Relaxed structures from a DFT study of an adatom of Au on free-standing monolayer InSe

They can include metastable forms and reference structures, such as a clean host or a free molecule. Learned potentials proposed many of the starting structures, and made any amorphous part.

A slab (AuIn72Se72, charge -1), relaxed in HSE06:
145
Lattice="24.2335 0 0 -12.1167 20.9868 0 0 0 21" pbc="T T F"
Se -0.026 2.486 7.481
Se 4.019 2.319 7.642
Se 8.068 2.328 7.608
Se 12.114 2.334 7.607
Se 16.162 2.339 7.62
Se 6.054 5.826 7.606
Se 10.091 5.831 7.603
Se 14.129 5.832 7.608
Se 18.17 5.823 7.618
Se -4.04 9.338 7.61
Se 0.001 9.333 7.616
Se 4.043 9.338 7.607
Se 8.076 9.331 7.613
Se 12.112 9.333 7.611
Se 16.154 9.328 7.613
Se -6.056 12.828 7.622
Se -2.014 12.825 7.621
Se 2.026 12.829 7.615
Se 6.063 12.829 7.621
Se 10.104 12.84 7.635
Se 14.136 12.833 7.64
Se -4.034 16.317 7.628
Se 0.009 16.325 7.619
Se 4.042 16.335 7.63
Se 8.03 16.311 7.568
Se -10.064 19.769 7.602
Se -6.042 19.802 7.624
Se -2.013 19.815 7.604
Se 2.027 19.821 7.609
Se -2.038 5.837 7.666
Se 2.023 5.846 7.652
Se -8.087 16.321 7.662
Se 12.113 16.345 7.713
Se 6.1 19.844 7.718
Se 10.114 19.838 7.719
Se 20.215 2.305 7.766
In 16.152 0.009 8.882
In 0.085 0.192 8.853
In -1.975 3.508 8.946
In 1.975 3.487 8.864
In 6.045 3.493 8.866
In 10.088 3.497 8.855
In 14.135 3.499 8.863
In 18.164 3.505 8.909
In -0.008 7.011 8.891
In 4.052 7.013 8.872
In 8.071 6.996 8.859
In 12.109 7.001 8.858
In 16.151 6.995 8.863
In 20.17 7.013 8.879
In -6.061 10.497 8.866
In -2.018 10.493 8.873
In 2.025 10.498 8.868
In 6.059 10.503 8.87
In 10.093 10.506 8.868
In 14.133 10.497 8.87
In -8.074 13.994 8.892
In -4.035 13.987 8.877
In 0.009 13.993 8.871
In 4.047 14 8.872
In 8.076 14.025 8.878
In 12.117 14.003 8.913
In -6.061 17.476 8.89
In -2.013 17.489 8.869
In 2.027 17.495 8.878
In 6.077 17.474 8.908
In -8.09 20.947 8.869
In -4.033 20.979 8.863
In 0.004 20.984 8.856
In 10.021 17.473 8.955
In 14.123 17.507 8.977
In 8.142 20.947 9.034
In 12.184 19.867 11.324
In 16.086 0.01 11.672
In 1.984 3.419 11.672
In 6.044 3.489 11.663
In 10.082 3.498 11.653
In 14.119 3.503 11.662
In 18.134 3.525 11.701
In -0.006 7.006 11.687
In 4.046 7.005 11.664
In 8.065 6.993 11.658
In 12.102 6.999 11.656
In 16.142 6.998 11.662
In 20.156 7.033 11.671
In -6.055 10.488 11.663
In -2.012 10.49 11.674
In 2.029 10.497 11.668
In 6.063 10.509 11.667
In 10.088 10.496 11.666
In 14.138 10.48 11.667
In -8.044 13.947 11.69
In -4.02 13.978 11.677
In 0.018 13.989 11.669
In 4.054 13.997 11.671
In 12.13 13.958 11.71
In 8.1 14.058 11.681
In -6.02 17.467 11.691
In -1.995 17.485 11.668
In 2.038 17.492 11.678
In 6.109 17.473 11.713
In 10.318 17.64 11.749
In -8.059 20.936 11.668
In -4.026 20.976 11.659
In -0.017 20.984 11.653
In -1.99 3.539 11.762
In -9.997 17.377 11.797
In 8.022 20.95 11.849
Se 4.04 2.303 12.907
Se 8.073 2.328 12.909
Se 12.098 2.333 12.906
Se 16.114 2.342 12.941
Se 2.034 5.819 12.881
Se 6.056 5.823 12.919
Se 10.087 5.828 12.909
Se 14.117 5.836 12.913
Se -2.067 5.923 12.938
Se 18.147 5.862 12.945
Se 0.013 9.343 12.932
Se 4.047 9.335 12.923
Se 8.072 9.319 12.916
Se 12.109 9.322 12.916
Se 16.158 9.322 12.92
Se -4.042 9.353 12.935
Se -6.021 12.794 12.941
Se -1.997 12.82 12.925
Se 2.033 12.824 12.922
Se 6.076 12.836 12.914
Se 10.084 12.807 12.933
Se 14.166 12.784 12.945
Se -3.991 16.305 12.933
Se 0.018 16.317 12.924
Se 4.044 16.316 12.932
Se 8.137 16.347 12.95
Se -6.007 19.804 12.929
Se -2.014 19.816 12.923
Se 1.969 19.82 12.936
Se 20.152 2.394 12.956
Se -7.949 16.226 13.008
Se 12.189 16.222 13.034
Se -9.937 19.734 13.018
Se 5.908 19.808 12.964
Au 23.221 0.564 13.285
Se 0.009 2.76 13.301
Se 9.603 19.661 13.519

A slab (AuIn72Se72, charge +1), relaxed in rev-vdW-DF2:
145
Lattice="24.2958 0 0 -12.1479 21.0408 0 0 0 21" pbc="T T F"
Se -6.053 12.846 7.549
Se 10.117 12.836 7.548
Se 14.182 12.834 7.543
Se -8.062 16.336 7.537
Se 12.174 16.327 7.516
Se -10.052 19.818 7.499
Se 10.031 19.853 7.485
Se 8.082 2.339 7.601
Se 12.142 2.339 7.591
Se 16.202 2.349 7.603
Se 4.018 2.351 7.643
Se 6.062 5.831 7.601
Se 10.112 5.837 7.584
Se 14.166 5.839 7.583
Se 18.219 5.838 7.596
Se -4.037 9.349 7.578
Se 0.003 9.337 7.61
Se 4.039 9.343 7.589
Se 8.086 9.336 7.579
Se 12.142 9.335 7.562
Se 16.202 9.337 7.565
Se 6.065 12.847 7.566
Se -2.011 12.851 7.582
Se 2.028 12.854 7.585
Se 8.073 16.344 7.56
Se -4.029 16.36 7.567
Se 0.011 16.368 7.58
Se 4.049 16.369 7.575
Se -6.064 19.87 7.579
Se -2.024 19.875 7.582
Se 2.023 19.879 7.588
Se 6.067 19.894 7.6
Se -0.025 2.382 7.68
Se 20.28 2.37 7.702
Se -2.022 5.818 7.689
Se 2.006 5.813 7.694
In 12.141 20.968 8.578
In 10.135 17.505 8.735
In 14.171 10.497 8.846
In 8.095 13.993 8.848
In 12.152 13.981 8.827
In 16.213 13.994 8.831
In -10.091 17.476 8.808
In -6.053 17.519 8.85
In 8.109 0 8.881
In 12.143 0.003 8.88
In 16.175 0.016 8.89
In 20.222 0.004 8.905
In 6.078 3.511 8.911
In 10.118 3.507 8.883
In 14.162 3.512 8.884
In 18.195 3.529 8.924
In 4.063 7.024 8.903
In 8.094 7.004 8.881
In 12.139 7.005 8.869
In 16.186 7.011 8.875
In 20.218 7.034 8.894
In -6.073 10.515 8.852
In -2.023 10.521 8.886
In 2.026 10.523 8.889
In 6.068 10.513 8.87
In 10.119 10.499 8.854
In -4.04 14.02 8.858
In 0.007 14.03 8.873
In 4.052 14.027 8.866
In -2.013 17.535 8.869
In 2.026 17.539 8.876
In 6.06 17.541 8.863
In -8.077 21.032 8.867
In 2.03 3.493 8.996
In -0.01 7.036 8.954
In -2.033 3.532 9.056
In 12.252 20.466 11.357
In 10.196 17.37 11.546
In 12.161 13.959 11.635
In 16.216 13.985 11.637
In -10.046 17.408 11.621
In 8.106 -0.001 11.688
In 12.137 0.004 11.687
In 16.16 0.021 11.696
In 20.189 0.012 11.713
In 6.074 3.506 11.72
In 10.116 3.507 11.691
In 14.153 3.515 11.693
In 18.181 3.543 11.731
In 8.095 7.007 11.69
In 12.135 7.009 11.676
In 16.174 7.019 11.683
In 4.082 7.058 11.703
In 20.178 7.101 11.693
In -2.028 10.543 11.695
In 2.035 10.545 11.697
In 6.081 10.535 11.679
In 10.12 10.501 11.662
In 14.167 10.497 11.653
In 18.207 10.54 11.658
In -4.041 14.028 11.665
In 0.01 14.04 11.68
In 4.059 14.04 11.672
In 8.106 14.003 11.654
In -6.043 17.518 11.656
In -2.009 17.537 11.677
In 2.034 17.543 11.684
In 6.072 17.551 11.666
In -8.072 21.022 11.673
In 2.044 3.52 11.81
In -0.012 7.074 11.755
In -2.026 3.653 11.872
Se 10.13 12.848 12.947
Se 14.185 12.84 12.939
Se -8.055 16.313 12.95
Se 12.189 16.315 12.925
Se 8.149 16.385 12.907
Se -10.084 19.751 12.944
Se 4.064 2.286 13.023
Se 8.098 2.328 12.99
Se 12.136 2.337 12.982
Se 16.169 2.346 13.003
Se 20.217 2.349 13.017
Se 6.074 5.845 13.001
Se 10.118 5.844 12.98
Se 2.056 5.912 13.002
Se 14.155 5.852 12.978
Se 18.195 5.88 13.005
Se -2.109 6.026 13.048
Se -4.079 9.421 12.989
Se 0.006 9.415 13.014
Se 4.065 9.39 12.994
Se 8.098 9.353 12.967
Se 12.144 9.351 12.959
Se 16.192 9.362 12.958
Se -6.07 12.866 12.959
Se -2.019 12.884 12.972
Se 2.04 12.887 12.975
Se 6.089 12.879 12.967
Se -4.035 16.363 12.961
Se 0.013 16.375 12.973
Se 4.072 16.376 12.968
Se -6.072 19.847 12.965
Se -2.029 19.867 12.979
Se 2.009 19.874 12.984
Se 6.034 19.875 12.986
Se 9.972 19.71 13.077
Au 23.326 0.812 13.384
Se 0.016 2.998 13.515

A slab (AuIn72Se72, net moment 1 μB), relaxed in rev-vdW-DF2:
145
Lattice="24.2958 0 0 -12.1479 21.0408 0 0 0 21" pbc="T T F"
Se -0.032 2.466 7.546
Se -10.06 19.812 7.544
Se 4.034 2.335 7.623
Se 8.09 2.338 7.606
Se 12.144 2.341 7.609
Se 16.199 2.351 7.623
Se 6.069 5.842 7.606
Se 10.117 5.847 7.604
Se 14.164 5.848 7.61
Se 18.214 5.839 7.623
Se -4.048 9.358 7.609
Se 0.001 9.352 7.62
Se 4.05 9.36 7.608
Se 8.095 9.355 7.612
Se 12.143 9.354 7.608
Se 16.194 9.351 7.61
Se -6.066 12.856 7.606
Se -2.017 12.855 7.616
Se 2.031 12.861 7.615
Se 6.076 12.864 7.611
Se 10.129 12.864 7.615
Se 14.171 12.861 7.622
Se -8.088 16.352 7.625
Se -4.036 16.358 7.612
Se 0.011 16.367 7.615
Se 4.054 16.375 7.62
Se 8.082 16.369 7.633
Se -6.056 19.859 7.61
Se -2.019 19.869 7.6
Se 2.027 19.875 7.611
Se 10.074 19.879 7.593
Se 20.263 2.331 7.745
Se -2.04 5.842 7.673
Se 2.019 5.851 7.658
Se 12.159 16.376 7.671
Se 6.094 19.899 7.687
In 0.037 0.07 8.694
In 8.11 -0.001 8.895
In 12.146 0.002 8.895
In 16.178 0.018 8.918
In 2.01 3.499 8.913
In 6.07 3.508 8.901
In 10.116 3.51 8.894
In 14.164 3.513 8.904
In 18.199 3.522 8.949
In -0.01 7.031 8.937
In 4.063 7.03 8.906
In 8.093 7.013 8.897
In 12.139 7.017 8.897
In 16.187 7.015 8.904
In 20.219 7.033 8.916
In -6.075 10.521 8.896
In -2.025 10.52 8.909
In 2.027 10.524 8.906
In 6.072 10.528 8.902
In 10.121 10.523 8.9
In 14.169 10.517 8.9
In -8.088 14.015 8.905
In -4.043 14.021 8.903
In 0.007 14.029 8.904
In 4.054 14.034 8.905
In 8.1 14.025 8.907
In 12.148 14.018 8.925
In -10.099 17.531 8.945
In -6.06 17.522 8.904
In -2.015 17.536 8.899
In 2.03 17.541 8.91
In 6.065 17.538 8.934
In 10.111 17.558 8.911
In -8.092 21.021 8.882
In -2.01 3.53 9.008
In 8.125 21.023 9.015
In 12.238 20.041 11.316
In 12.127 0.001 11.701
In 16.125 0.02 11.717
In 2.029 3.463 11.723
In 6.07 3.502 11.708
In 10.111 3.51 11.7
In 14.15 3.517 11.711
In -0.01 7.033 11.74
In 4.062 7.03 11.707
In 8.089 7.01 11.704
In 12.132 7.016 11.703
In 16.177 7.019 11.711
In 20.198 7.062 11.716
In -2.022 10.521 11.718
In 2.031 10.526 11.713
In 6.074 10.53 11.709
In 10.117 10.516 11.707
In 14.168 10.508 11.706
In 18.219 10.52 11.701
In -8.068 13.978 11.71
In -4.035 14.016 11.71
In 0.012 14.027 11.71
In 4.057 14.031 11.712
In 8.109 14.03 11.709
In 12.154 13.991 11.729
In -6.034 17.513 11.711
In -2.004 17.533 11.705
In 2.034 17.538 11.718
In 6.076 17.536 11.737
In 10.241 17.583 11.738
In -8.076 21.006 11.689
In -4.038 21.035 11.699
In 18.176 3.534 11.752
In -2.016 3.577 11.824
In -10.014 17.416 11.77
In 8.038 21.014 11.835
Se 4.059 2.3 12.994
Se 8.094 2.332 12.992
Se 12.128 2.338 12.992
Se 16.155 2.349 13.027
Se 20.207 2.372 13.036
Se 2.042 5.846 12.971
Se 6.071 5.838 13
Se 10.112 5.844 12.994
Se 14.151 5.853 13
Se 18.194 5.875 13.026
Se -2.082 5.954 13.033
Se 8.093 9.347 12.994
Se 12.14 9.349 12.997
Se -4.061 9.385 13.014
Se 0.009 9.373 13.017
Se 4.055 9.361 13.005
Se 16.195 9.354 12.997
Se -6.048 12.838 13.009
Se 10.118 12.844 13.011
Se 14.191 12.836 13.007
Se -2.009 12.859 13.002
Se 2.035 12.862 13.001
Se 6.082 12.866 13.002
Se -7.996 16.281 13.047
Se 12.2 16.312 13.043
Se -4.013 16.352 13.001
Se 0.012 16.362 13.001
Se 4.051 16.359 13.015
Se 8.143 16.375 12.971
Se -10.005 19.777 13.041
Se -6.047 19.855 12.989
Se -2.028 19.867 13
Se 1.978 19.872 13.013
Se 5.951 19.871 13.033
Au 23.302 0.588 13.275
Se 0.022 2.79 13.367
Se 9.707 19.664 13.456

A slab (AuIn72Se72, charge -1), relaxed in rev-vdW-DF2:
145
Lattice="24.2958 0 0 -12.1479 21.0408 0 0 0 21" pbc="T T F"
Se -0.031 2.567 7.401
Se 8.095 2.334 7.65
Se 6.076 5.848 7.642
Se 4.059 9.378 7.65
Se 4.041 2.319 7.66
Se 12.147 2.341 7.659
Se 16.202 2.346 7.673
Se 10.121 5.85 7.655
Se 18.208 5.844 7.663
Se -2.056 5.877 7.683
Se 2.036 5.897 7.654
Se 14.163 5.85 7.664
Se -4.059 9.376 7.656
Se -0.002 9.377 7.65
Se 8.101 9.363 7.671
Se 12.143 9.364 7.677
Se 16.188 9.36 7.675
Se -6.079 12.87 7.684
Se -2.023 12.867 7.675
Se 2.033 12.872 7.669
Se 6.085 12.873 7.683
Se 10.133 12.88 7.705
Se 14.166 12.876 7.712
Se -8.114 16.37 7.725
Se -4.046 16.362 7.687
Se 0.01 16.37 7.675
Se 4.059 16.381 7.693
Se 8.075 16.371 7.672
Se -10.101 19.827 7.661
Se -6.053 19.851 7.675
Se -2.014 19.867 7.656
Se 2.035 19.873 7.666
Se 20.259 2.313 7.787
Se 12.148 16.4 7.806
Se 6.116 19.892 7.765
Se 10.174 19.918 7.79
In 12.153 -0.001 8.945
In 1.969 3.513 8.86
In 6.059 3.504 8.932
In 10.113 3.507 8.94
In -0.009 7.038 8.943
In 4.066 7.04 8.938
In 8.091 7.015 8.943
In 2.029 10.528 8.947
In -8.116 21.001 8.945
In -4.042 21.036 8.947
In 16.198 0.011 8.971
In 0.12 0.327 8.966
In -1.962 3.523 8.962
In 14.172 3.51 8.952
In 18.215 3.518 8.987
In 12.139 7.02 8.952
In 16.19 7.016 8.954
In 20.217 7.041 8.952
In -6.079 10.531 8.959
In -2.027 10.525 8.954
In 6.075 10.535 8.959
In 10.12 10.536 8.97
In 14.167 10.531 8.973
In -8.096 14.042 8.992
In -4.049 14.027 8.972
In 0.007 14.032 8.961
In 4.058 14.038 8.968
In 12.147 14.044 9.027
In 8.101 14.061 8.982
In -6.079 17.524 8.984
In -2.018 17.537 8.959
In 2.032 17.543 8.97
In 6.09 17.53 9.009
In 10.078 17.575 9.048
In -10.126 17.583 9.087
In 8.168 21.012 9.097
In 12.217 19.846 11.369
In 1.984 3.402 11.678
In 6.055 3.492 11.736
In 10.106 3.505 11.745
In -0.007 7.012 11.746
In 4.048 7.006 11.737
In -0.017 21.037 11.75
In 16.133 0.009 11.769
In -1.985 3.524 11.792
In 14.158 3.511 11.758
In 18.192 3.525 11.788
In 8.082 7.004 11.75
In 12.132 7.015 11.757
In 16.185 7.013 11.76
In 20.208 7.042 11.75
In -6.068 10.509 11.763
In -2.019 10.509 11.763
In 2.028 10.513 11.755
In 6.066 10.515 11.764
In 10.112 10.519 11.776
In 14.172 10.511 11.779
In -8.062 13.981 11.798
In -4.032 14.012 11.779
In 0.012 14.021 11.766
In 4.054 14.024 11.774
In 8.099 14.045 11.79
In 12.157 14 11.83
In -6.034 17.513 11.794
In -2.002 17.531 11.765
In 2.033 17.536 11.777
In 6.093 17.522 11.819
In -8.095 20.979 11.753
In -4.039 21.028 11.75
In -9.988 17.432 11.915
In 10.213 17.58 11.867
In 8.055 20.996 11.916
Se 4.032 2.313 12.998
Se 8.087 2.334 13.031
Se 12.129 2.338 13.036
Se 2.027 5.797 12.962
Se 6.063 5.829 13.035
Se 10.109 5.84 13.04
Se 14.155 5.849 13.048
Se -2.067 5.908 13.026
Se 0.01 9.346 13.047
Se 4.043 9.336 13.046
Se 16.163 2.347 13.069
Se 20.228 2.389 13.061
Se 18.2 5.868 13.068
Se 8.086 9.334 13.051
Se 12.139 9.342 13.059
Se 16.201 9.343 13.056
Se -4.049 9.363 13.062
Se -6.035 12.819 13.08
Se -2.003 12.843 13.057
Se 2.03 12.845 13.054
Se 6.07 12.843 13.061
Se 10.106 12.836 13.086
Se 14.2 12.824 13.094
Se -3.999 16.345 13.07
Se 8.096 16.338 13.117
Se 0.013 16.355 13.059
Se 4.039 16.351 13.075
Se -6.028 19.86 13.055
Se -2.02 19.868 13.054
Se 1.977 19.872 13.068
Se 5.937 19.866 13.099
Se -7.956 16.257 13.165
Se 12.201 16.299 13.155
Se -9.958 19.788 13.172
Au 23.291 0.513 13.307
Se 0.017 2.723 13.358
Se 9.64 19.646 13.599
